Relaxed structures: amorphous Al0.9Zr0.1O0.94N0.4 on 4H-SiC

The learned potential PET-MAD made the insulator by melting and quenching. DFT then relaxed each cell, the stacks only partly.

A cell of the glass alone (Al47N21O49Zr5), relaxed in r2SCAN:
122
Lattice="11.1601 -0.2391 -0.1012 -0.2391 11.3368 0.1862 -0.1012 0.1862 11.0792" pbc="T T T"
N 1.969 2.637 0.233
Al 8.544 5.874 0.202
O 4.219 4.267 0.263
O 7.267 -0.008 0.406
O 6.757 5.545 0.353
Al 6.239 1.539 0.501
Zr 0.024 7.154 0.537
N 2.328 6.659 0.611
O 0.47 4.702 0.784
N 0.183 9.264 0.81
Al 9.49 9.168 0.854
Al 4.076 8.197 1.048
O 10.458 1.546 1.183
N 9.118 7.351 1.172
Al 3.488 2.652 1.3
Al 5.327 5.198 1.298
O 7.575 2.324 1.393
Al 0.536 2.982 1.384
O 5.051 9.706 1.494
O 1.997 11.031 1.524
N 4.726 1.319 1.573
O 9.052 4.677 1.593
Al 3.742 10.932 1.769
Zr 8.838 0.78 1.96
O 4.792 6.679 2.049
Al 7.735 3.776 2.346
Al 1.253 9.576 2.337
Al 6.689 9.99 2.321
N 8.774 10.031 2.287
O 5.993 4.076 2.463
Al 10.595 4.876 2.54
Al 2.196 6.797 2.479
N 0.365 6.764 2.627
N 2.777 8.532 2.611
N 3.188 3.726 2.753
Al 8.374 7.57 2.922
O 6.753 8.317 2.963
O 0.438 3.653 3.096
N 6.839 0.072 3.352
Al 5.199 0.92 3.395
O 7.524 6.058 3.618
Al 5.819 6.881 3.6
O 3.811 10.9 3.579
Al 4.736 3.808 3.708
O 0.4 9.899 3.792
O 9.606 0.675 3.862
O 8.409 3.358 3.93
Al 1.947 3.992 4.042
Al 9.786 10.072 3.957
Al 3.629 9.235 4.108
O 10.171 5.276 4.274
O 2.158 5.974 4.258
O 9.252 8.277 4.311
O 4.949 5.383 4.464
Al 0.302 6.747 4.525
O 4.577 7.812 4.583
N 4.903 2.253 4.697
Al 9.129 2.021 4.905
Al 8.429 5.012 4.892
Al 3.707 6.373 5.148
Al 6.711 11.124 5.364
O 2.568 9.461 5.489
Al 0.799 9.567 5.601
O 10.408 10.264 5.648
O 7.62 1.423 5.813
N 2.241 3.499 5.846
Al 6.257 2.579 5.923
O 6.975 4.162 6.008
Al 9.505 7.689 6.021
N 0.254 7.787 6.051
Al 3.559 2.094 6.186
O 7.82 9.988 6.186
N 5.246 10.429 6.218
N 10.108 2.64 6.277
N 8.637 6.178 6.293
O 2.895 0.518 6.8
Al 0.656 3.29 6.819
O 3.379 6.207 6.816
Al 3.529 10.262 6.765
Al 6.317 9.157 7.034
Al 9.373 10.253 7.042
O 5.119 2.204 7.279
N 6.017 7.351 7.309
Zr 7.242 5.614 7.482
O 1.008 9.952 7.517
O 10.299 0.208 7.821
Al 1.132 0.317 7.835
Al 2.385 5.133 7.803
N 9.558 8.557 7.752
Al 0.21 8.41 7.934
Zr 9.231 2.035 8.03
O 1.234 2.103 7.989
O 0.6 4.828 8.022
Al 4.339 7.166 8.07
O 3.726 8.972 8.074
O 8.644 4.054 8.442
O 7.581 0.948 8.682
Al 5.792 1.366 8.72
O 6.949 9.522 8.677
O 3.053 3.951 8.96
O 5.424 5.411 8.979
Al 10.233 4.504 9.058
O 2.774 6.401 9.105
Al 8.35 8.536 9.105
O 10.603 2.76 9.5
O 0.712 7.896 9.542
Al 4.706 3.931 9.624
O 7.78 6.934 9.597
O 5.21 11.091 9.602
O 1.236 0.365 9.663
Al 4.346 9.576 9.678
Al 1.053 2.142 9.779
Al 6.084 6.716 10.025
Al 7.102 10.822 9.955
N 5.64 2.519 10.053
Al 2.43 7.848 10.09
O 9.93 5.8 10.216
N 4.788 7.893 10.35
O 8.584 9.769 10.412
N 2.863 9.523 10.738
Zr 2.151 4.988 10.781
Al 1.373 10.499 11.031

A cell of the glass alone (Al47N21O49Zr5), relaxed in r2SCAN:
122
Lattice="10.9333 0.0945 -0.091 0.0945 11.5136 -0.5015 -0.091 -0.5015 11.0778" pbc="T T T"
O 4.738 10.413 -0.356
O 5.812 6.879 -0.317
Al 3.467 9.336 -0.334
Al 0.84 10.147 -0.011
Al 9.17 3.607 0.083
Al 0.872 1.906 0.348
Al 6.301 3.181 0.254
N 2.127 3.281 0.263
N 4.859 4.289 0.534
Al 5.513 0.289 0.611
Al 1.78 7.007 0.627
N 7.365 11.172 0.59
O 8.625 8.911 0.721
Zr 7.381 6.891 0.792
O 10.945 7.21 0.851
O 1.198 0.286 1.011
O 9.217 5.265 1
N 2.83 8.436 1.04
Al 3.765 2.984 1.126
O 10.583 2.969 1.143
Al 8.173 1.266 1.433
O 2.56 5.767 1.58
N 4.485 1.353 1.841
Al 10.057 8.423 1.78
N 0.391 9.707 1.834
N 7.058 2.654 1.873
Al 7.503 9.845 1.978
O 6.419 8.466 2.13
Zr 1.469 4.053 2.238
Al 4.318 5.41 2.188
N 6.347 5.747 2.287
Al 2.135 9.252 2.449
O 9.314 0.77 2.707
Al 9.529 5.684 2.704
N 3.43 3.881 2.95
Al 7.043 4.184 2.908
N 9.048 7.391 2.881
Zr 0.316 0.231 3.044
O 1.573 1.902 2.993
O 2.668 10.914 2.995
Al 3.151 1.034 3.073
Al 5.813 1.866 3.139
O 0.214 5.229 3.355
Al 6.126 7.218 3.369
O 8.502 9.941 3.467
O 8.584 4.513 3.664
O 4.427 6.75 3.725
O 6.748 0.481 3.836
O 6.059 3.367 4.131
O 2.424 8.692 4.108
Al 8.692 0.233 4.414
O 3.993 1.711 4.47
Al 8.829 8.261 4.521
Al 3.423 3.495 4.766
O 7.119 7.464 4.811
Al 3.138 10.196 4.813
O 10.566 -0.05 4.854
Al 0.287 5.728 5.129
O 8.674 1.985 5.177
Al 8.902 3.764 5.243
O 2.051 5.691 5.243
O 10.538 7.479 5.218
N 4.81 10.843 5.258
Zr 3.241 7.18 5.372
Al 6.275 0.179 5.519
O 2.163 2.851 5.858
Al 6.03 3.31 5.901
N 10.412 4.458 5.909
O 2.217 0.079 6.066
O 7.903 -0.145 6.178
Al 3.887 1.017 6.157
O 5.788 1.652 6.265
N 4.38 4.011 6.285
O 8.949 8.988 6.289
O 7.536 4.091 6.375
O 3.409 9.067 6.363
Al 0.502 0.055 6.527
Al 6.617 7.285 6.49
Al 0.6 3.118 6.624
O 4.927 6.712 6.671
Al 10.707 8.503 6.701
Al 8.732 1.352 6.896
O 6.342 8.95 6.9
Al 4.93 9.97 6.905
N 10.553 1.639 7.133
O 1.649 7.661 7.261
Al 7.773 10.032 7.265
N 0.519 10.156 7.282
O 7.789 6.483 7.514
Al 3.094 3.258 7.588
Al 4.706 5.221 7.585
Al 2.251 9.477 7.82
O 3.792 1.62 7.871
O 7.86 2.233 8.195
O 3.769 10.589 8.179
O 6.19 -0.263 8.252
N 1.402 3.283 8.314
O 10.353 7.67 8.296
Zr 8.019 4.366 8.498
O 8.703 -0.164 8.598
O 6.068 4.777 8.638
Al 10.477 11.038 8.6
Al 8.662 7.444 8.656
Al 10.877 2.488 8.791
N 3.596 4.677 8.949
Al 1.107 7.235 8.909
Al 4.688 0.54 8.952
O 7.945 9.016 8.978
Al 7.398 0.945 9.37
N 9.87 3.822 9.625
N 1.864 8.882 9.649
O 0.184 0.917 9.846
Al 2.017 4.18 9.777
O 8.674 6.275 9.994
Al 5.014 4.867 10.137
N 1.123 5.789 10.055
O 10.135 10.101 10.134
N 5.73 1.139 10.355
O 7.387 3.714 10.521
Al 8.419 9.678 10.529
Al 10.227 5.5 10.578
O 8.483 1.34 10.857

A cell of the glass alone (Al47N21O49Zr5), relaxed in r2SCAN:
122
Lattice="11.1951 -0.1563 -0.0382 -0.1563 11.1017 -0.1277 -0.0382 -0.1277 11.1533" pbc="T T T"
O 4.684 8.843 -0.119
Al 6.579 0.877 0.094
Zr 2.755 9.9 0.076
O 9.989 2.848 0.205
N 2.138 3.1 0.316
Al 6.597 3.838 0.313
Al 4.067 5.768 0.34
Al 0.946 7.05 0.369
O 0.925 8.838 0.547
O 7.15 10.445 0.539
O 8.114 4.846 0.58
O 8.894 8.276 0.626
Al 10.41 9.321 0.639
Al 0.926 1.687 0.666
O 11.058 5.446 0.652
O 2.135 0.422 0.824
O 2.326 6.027 0.815
Al 3.831 2.585 0.934
Al 1.324 4.55 0.947
N 4.851 4.183 0.978
N 7.197 2.285 1.112
Zr 7.598 6.762 1.292
Al 4.88 8.381 1.609
Al 9.166 2.247 1.68
O 4.643 6.638 1.858
N 3.512 9.419 2.153
N 11.115 1.585 2.277
Al 7.255 10.315 2.438
O 6.446 8.569 2.469
O 10.461 9.567 2.513
O 3.933 1.87 2.606
Al 5.12 5.04 2.613
O 5.881 0.159 2.748
O 1.312 4.335 2.706
O 0.864 7.576 2.741
N 8.54 0.829 2.837
Al 6.833 1.675 2.822
O 6.814 5.339 2.873
Al 4.027 0.066 3.025
O 8.976 3.524 2.972
Al 1.926 9.11 3.074
Al 10.272 0.181 3.231
N 8.601 7.133 3.224
Al 0.974 5.901 3.381
Al 10.3 7.779 3.446
Al 8.551 5.242 3.544
Al 0.739 2.883 3.584
O 10.462 5.613 3.629
O 2.099 10.826 3.612
O 4.126 4.316 3.917
Al 7.354 8.116 4.104
O 7.956 9.761 4.096
Al 3.709 2.427 4.34
O 6.76 2.435 4.439
Zr 9.026 2.462 4.706
N 1.975 2.281 4.785
O 2.069 8.742 4.823
O 4.352 0.599 4.854
O 1.516 5.871 5.037
N 10.123 0.57 5.102
N 10.844 3.236 5.172
O 10.684 7.718 5.159
Al 2.741 10.395 5.233
N 8.541 4.872 5.379
O 3.985 6.874 5.416
Al 4.195 5.11 5.519
Al 8.633 10.52 5.6
Zr 10.532 5.218 5.651
Al 2.268 7.283 5.704
O 5.905 4.95 5.803
Al 6.209 3.238 5.881
N 6.766 7.777 5.872
O 4.434 2.9 6.036
Zr 0.719 1.636 6.166
Al 5.359 0.068 6.335
Al 7.275 5.944 6.324
Al 4.971 8.056 6.325
N 4.139 9.681 6.366
N 6.985 10.889 6.562
O 2.067 0.06 6.739
Al 10.412 8.136 6.799
N 9.113 9.352 6.973
O 7.189 2.646 7.25
O 3.423 4.932 7.152
Al 7.378 9.03 7.31
Al 3.268 3.168 7.397
O 10.637 6.4 7.388
O 2.212 7.335 7.472
O 1.585 2.728 7.676
Al 3.208 10.598 7.771
O 4.597 0.846 7.88
Al 7.74 0.987 7.991
O 4.871 7.485 8.003
O 0.166 9.255 7.989
N 7.409 5.61 8.052
N 9.555 0.916 8.237
Al 3.539 6.34 8.218
Al 9.999 10.282 8.489
Al 7.494 3.916 8.561
Al 1.511 8.444 8.7
Al 11 5.796 9
O 3.576 2.898 9.111
N 7.21 8.54 9.104
N 2.678 9.7 9.22
O 9.055 3.52 9.272
Al 5.1 1.905 9.353
Al 7.805 6.684 9.402
O 6.744 0.878 9.477
O 0.53 4.404 9.458
Al 10.051 2.04 9.594
Al 1.681 2.965 9.558
O 6.225 3.389 9.713
O 0.93 7.121 9.749
Al 5.447 7.769 9.722
O 9.479 6.074 9.884
O 3.876 6.247 9.889
O 0.512 1.63 10
N 9.781 10.075 10.312
Al 8.104 9.345 10.547
Al 9.592 4.471 10.834
N 6.475 6.665 10.791
O 4.755 1.254 11.043

A cell of the glass alone (Al47N21O49Zr5), relaxed in r2SCAN:
122
Lattice="11.1347 0.1123 0.062 0.1123 11.5181 0.0027 0.062 0.0027 11.0167" pbc="T T T"
O 5.378 0.267 0.157
O 2.29 1.185 0.183
Al 5.596 9.978 0.178
O 7.42 10.029 0.204
Al 9.807 1.918 0.266
Al 2.055 9.128 0.329
Al 0.646 4.404 0.351
Zr 7.61 8.04 0.537
Al 10.633 7.116 0.66
N 9.774 8.999 0.822
Al 3.746 0.237 0.963
Al 8.836 10.673 0.979
N 10.411 5.395 1.205
O 2.216 3.997 1.329
O 4.863 4.676 1.322
N 1.003 7.76 1.311
O 5.799 8.486 1.258
Al 6.539 4.184 1.42
Al 2.085 2.2 1.684
O 1.502 10.214 1.758
O 9.304 2.636 1.86
O 3.75 1.718 2.048
O 3.419 6.554 1.985
O 6.486 2.555 2.226
Al 11.165 9.33 2.158
O 8.119 7.426 2.347
O 8.253 11.522 2.342
Al 9.51 4.411 2.387
N 4.249 10.508 2.447
Al 3.466 4.852 2.51
O 7.769 4.851 2.576
Al 7.989 1.709 2.727
Al 1.904 7.058 2.715
Al 4.943 2.313 3.14
Al 2.674 10.034 3.223
N 1.181 2.119 3.35
Zr 5.591 9.246 3.373
O 1.78 5.454 3.505
Al 8.787 8.379 3.682
O 4.175 3.855 3.766
O 1.948 8.446 3.801
N 10.243 9.622 3.777
O 10.426 4 3.897
Al 7.379 6.02 3.91
O 7.557 9.649 3.962
Al 10.46 2.17 4.115
Al 1.099 3.904 4.115
O 6.019 7.126 4.097
Al 8.809 10.973 4.209
N 8.806 1.379 4.311
O 5.258 1.445 4.537
O 1.752 10.776 4.542
O 8.822 6.863 4.63
Al 1.508 0.977 4.875
Al 0.63 9.303 4.972
O 6.889 4.816 5.108
N 4.54 9.075 5.075
O 0.209 7.57 5.386
Al 3.89 4.324 5.475
Al 5.017 7.369 5.549
O 3.805 6.088 5.575
N 11.027 1.416 5.716
N 2.031 4.096 5.735
Zr 1.637 6.196 6.007
Al 9.859 6.901 6.046
O 2.702 1.487 6.106
Al 4.504 1.54 6.077
O 8.739 10.819 6.145
Al 9.041 1.386 6.213
Zr 6.996 3.515 6.508
O 7.244 1.479 6.579
O 10.784 5.501 6.604
O 9.058 3.265 6.677
Al 4.655 9.966 6.665
N 4.761 3.303 6.759
O 0.297 9.808 6.771
O 5.053 0.128 6.893
O 6.48 9.614 7.131
Al 2.103 2.928 7.15
Al 9.641 9.613 7.244
Al 6.936 11.357 7.176
O 5.335 7.298 7.406
N 9.067 7.833 7.374
Al 0.102 1.19 7.459
Al 10.355 4.087 7.584
N 2.08 6.688 7.815
N 3.281 9.663 7.786
O 9.6 0.959 7.893
N 0.527 2.832 8.099
Al 1.572 10.113 8.117
O 7.074 4.432 8.307
Al 3.84 6.74 8.314
Al 6.651 8.316 8.301
O 1.191 0.333 8.579
Al 4.531 3.478 8.65
O 2.929 2.752 8.78
O 7.14 0.117 8.917
Al 9.21 6.732 8.86
O 9.482 10.105 8.926
O 9.475 4.877 8.969
Al 8.87 0.365 9.339
N 4.598 5.291 9.271
Al 1.331 7.238 9.41
Al 3.883 9.262 9.397
Al 6.407 5.574 9.498
Al 1.564 1.862 9.636
O 5.584 2.599 9.635
Al 8.174 3.772 9.611
N 7.465 7.114 9.583
O 5.632 9.161 9.581
N 1.129 9.205 9.733
O 10.623 7.18 9.871
Al 6.49 1.273 10.101
N 3.284 7.615 10.063
N 8.328 2.077 10.232
O 1.583 5.547 10.338
Al 10.602 9.902 10.266
O 0.313 2.696 10.916
O 7.231 4.681 10.864
N 10.074 11.614 10.946
Zr 3.495 5.84 10.993
O 3.648 10.12 10.961

A cell of the glass alone (Al47N21O49Zr5), relaxed in r2SCAN:
122
Lattice="11.2906 0.0875 -0.0254 0.0875 11.2653 0.1091 -0.0254 0.1091 11.2145" pbc="T T T"
Al 5.521 1.112 0.094
Zr 0.273 10.63 0.128
N 3.715 1.939 0.169
Al 0.674 7.616 0.219
O 10.455 8.689 0.318
Al 6.626 9.606 0.346
Al 6.527 5.853 0.469
N 11.175 1.296 0.793
O 8.161 8.856 0.76
Al 11.118 4.66 1.143
N 4.841 4.991 1.054
Al 3.23 5.912 1.076
O 2.18 7.347 1.15
O 6.573 11.197 1.137
Zr 8.144 2.744 1.171
O 10.968 6.435 1.151
O 6.071 2.363 1.266
Al 9.398 7.7 1.536
O 5.613 8.751 1.559
O 9.536 4.167 1.773
N 7.751 6.567 1.832
Al 3.394 1.446 1.875
O 0.872 9.824 2.058
O 0.997 3.658 2.243
Al 5.445 3.687 2.306
Al 0.415 1.92 2.432
O 1.872 0.975 2.522
Al 6.969 8.087 2.607
Al 6.983 0.258 2.687
N 8.433 1.393 2.682
Al 8.363 5.138 2.809
O 2.793 5.665 2.801
N 4.141 11.083 2.941
Al 2.056 7.272 2.974
N 3.925 2.809 3.052
N 7.101 3.884 3.068
Al 4.732 9.262 3.052
Al 2.301 10.512 3.081
Al 2.495 3.999 3.292
O 3.084 8.682 3.307
N 9.595 8.265 3.36
O 7.328 9.856 3.388
Al 11.265 9.405 3.565
O 5.731 7.934 3.938
O 6.106 1.207 3.959
Al 9.543 1.023 4.055
Al 4.389 1.25 4.067
N 11.137 1.903 4.239
O 9.335 5.559 4.237
N 0.776 7.644 4.22
Al 7.34 2.474 4.277
O 10.095 10.599 4.305
Al 8.697 9.518 4.473
Al 10.389 7.039 4.607
N 1.421 10.336 4.683
O 2.067 4.044 4.921
O 8.264 1.138 5.266
Al 0.605 0.455 5.458
O 6.637 5.827 5.582
Zr 2.149 8.653 5.624
O 3.846 0.952 5.682
Al 8.367 5.847 5.711
O 3.182 6.701 5.702
Zr 0.526 3.317 5.796
O 7.204 3.316 5.839
O 4.241 9.165 5.783
Zr 5.15 7.257 5.916
O 0.226 5.459 6.212
N 9.415 7.322 6.249
O 8.158 9.881 6.189
O 1.456 1.693 6.506
Al 4.193 10.654 6.632
Al 7.475 0.259 6.654
O 10.116 2.756 6.801
Al 6.158 4.513 6.803
O 4.697 3.439 6.925
Al 1.833 6.073 6.874
O 8.938 4.897 7.058
Al 4.45 1.748 7.203
Al 8.393 3.106 7.203
O 11.311 11.264 7.156
N 5.607 0.139 7.349
Al 8.448 8.499 7.309
Al 10.272 5.963 7.433
N 1.502 7.905 7.427
O 6.73 8.038 7.539
O 2.671 10.434 7.595
Al 10.181 1.237 7.729
N 5.045 5.976 7.671
N 8.383 1.206 7.948
Al 1.494 0.712 8.083
Al 3.937 4.575 8.138
N 2.158 4.744 8.104
O 7.09 3.86 8.208
O 3.193 1.566 8.441
O 9.558 8.699 8.741
Al 2.56 8.962 8.715
Al 5.642 7.339 8.795
Al 0.083 7.972 8.751
O 4.457 8.828 8.828
O 0.052 1.686 8.991
N 11.075 6.282 9.023
Al 5.638 10.348 9.024
O 4.77 3.931 9.602
Al 1.086 4.989 9.575
Al 8.091 0.791 9.714
Al 6.524 3.567 9.771
N 7.252 10.201 9.863
O 6.558 1.806 10.035
N 1.232 8.733 10.01
O 1.808 11.328 10.026
Al 3.224 0.897 10.058
Al 8.959 9.413 10.33
O 9.725 11.027 10.33
O 6.158 7.099 10.412
O 4.736 11.139 10.378
Al 10.749 2.39 10.521
O 8.965 2.288 10.555
O 0.068 3.971 10.746
O 2.461 5.05 10.963
Al 3.877 3.896 11.081
O 7.258 4.47 11.077

A cell of the glass alone (Al47N21O49Zr5), relaxed in r2SCAN:
122
Lattice="11.2002 -0.2002 0.0831 -0.2002 11.295 0.0178 0.0831 0.0178 11.5416" pbc="T T T"
N 2.704 4.73 0.044
N 6.604 4.435 0.173
Al 7.051 6.198 0.191
O 8.808 6.776 0.195
O 4.363 7.44 0.231
Al 5.944 1.317 0.34
O 6.278 9.419 0.428
Al 3.2 3.051 0.866
Al 8.05 3.408 0.92
O 11.055 5.13 0.932
Al 10.378 6.786 0.963
O 2.394 1.436 1.176
Al 1.523 5.151 1.408
O 8.912 10.383 1.505
O 0.838 9.734 1.599
N 5.115 0.136 1.687
N 6.868 2.268 1.724
Al 10.687 10.849 1.722
O 6.36 6.318 1.822
Al 5.793 9.911 2.084
Zr 5.865 4.276 2.185
O 2.05 6.666 2.182
Al 3.647 0.912 2.316
O 1.691 3.644 2.256
O 4.264 2.657 2.406
O 8.225 4.444 2.414
Al 1.305 1.961 2.507
O 10.7 7.451 2.541
Al 1.175 8.293 2.552
N 10.903 1.015 2.881
Al 6.35 1.055 2.926
O 5.205 8.49 2.931
O 8.04 8.244 2.977
O 4.059 4.851 3.22
Al 6.562 7.351 3.167
Al 8.425 10.002 3.268
N 6.78 10.713 3.591
O 2.495 1.082 3.678
Al 2.864 6.037 3.686
Al 9.551 7.832 3.883
N 2.107 8.66 4.034
Al 3.915 8.539 4.096
O 6.26 3.752 4.194
O 5.323 1.217 4.397
Zr 8.296 4.702 4.404
Al 10.454 1.782 4.456
O 1.323 5.61 4.488
N 9.763 9.582 4.454
Zr 4.416 3.122 4.559
O 6.818 6.422 4.598
N 9.592 6.238 4.76
O 4.001 6.905 4.761
O 9.332 3.048 5.041
O 0.86 2.626 5.1
Al 5.561 10.905 5.098
O 4.231 9.789 5.213
Al 1.904 1.091 5.375
Al 0.005 6.376 5.424
Al 1.441 4.248 5.647
O 9.915 0.865 5.897
N 3.252 4.449 5.985
Zr 1.928 9.064 6.017
Al 10.273 10.475 5.978
O 3.256 1.804 6.158
Al 7.116 6.48 6.325
O 0.14 7.941 6.283
N 0.933 10.977 6.333
Al 3.967 6.158 6.394
O 7.709 4.754 6.489
Al 9.195 2.316 6.735
O 0.262 5.119 6.676
O 5.395 2.921 6.804
O 5.79 11.077 6.845
O 2.886 7.36 7.107
O 8.072 7.667 7.051
Al 3.604 3.142 7.231
N 5.592 6.049 7.332
Al 9.755 7.913 7.32
Al 6.369 4.284 7.513
O 9.783 9.683 7.529
Al 6.101 1.42 7.608
O 7.811 1.652 7.562
N 2.938 9.881 7.795
O 9.692 3.376 8.056
Al 4.687 10.325 8.109
Al 1.526 10.889 8.244
Al 10.539 4.893 8.296
Al 3.179 8.267 8.626
O 4.898 0.743 8.786
N 10.126 6.853 8.835
N 3.197 3.296 8.912
O 6.552 3.442 9.036
Al 5.722 6.936 9.001
N 4.957 8.67 9.146
Al 10.021 10.232 9.204
N 10.252 0.737 9.34
O 2.084 0.854 9.43
O 0.53 9.842 9.371
Al 3.679 1.704 9.696
Zr 8.616 1.903 9.675
N 0.481 5.092 9.655
Al 0.577 6.947 9.771
O 2.387 7.133 9.753
O 4.851 5.598 9.89
Al 1.989 4.063 9.975
O 7.162 6.924 10.031
Al 8.836 7.511 10.054
Al 0.527 1.253 10.296
O 8.862 9.319 10.267
Al 5.524 3.949 10.382
N 7.403 0.641 10.813
O 0.922 2.866 10.888
Al 3.574 6.274 10.921
Al 4.617 8.998 11.038
O 2.976 9.71 11.021
N 9.293 3.151 11.148
Al 10.848 3.952 11.131
N 4.624 2.421 11.158
O 0.299 7.916 11.268
Al 1.205 9.734 11.267
Al 7.893 10.35 11.476
O 0.174 11.29 11.521
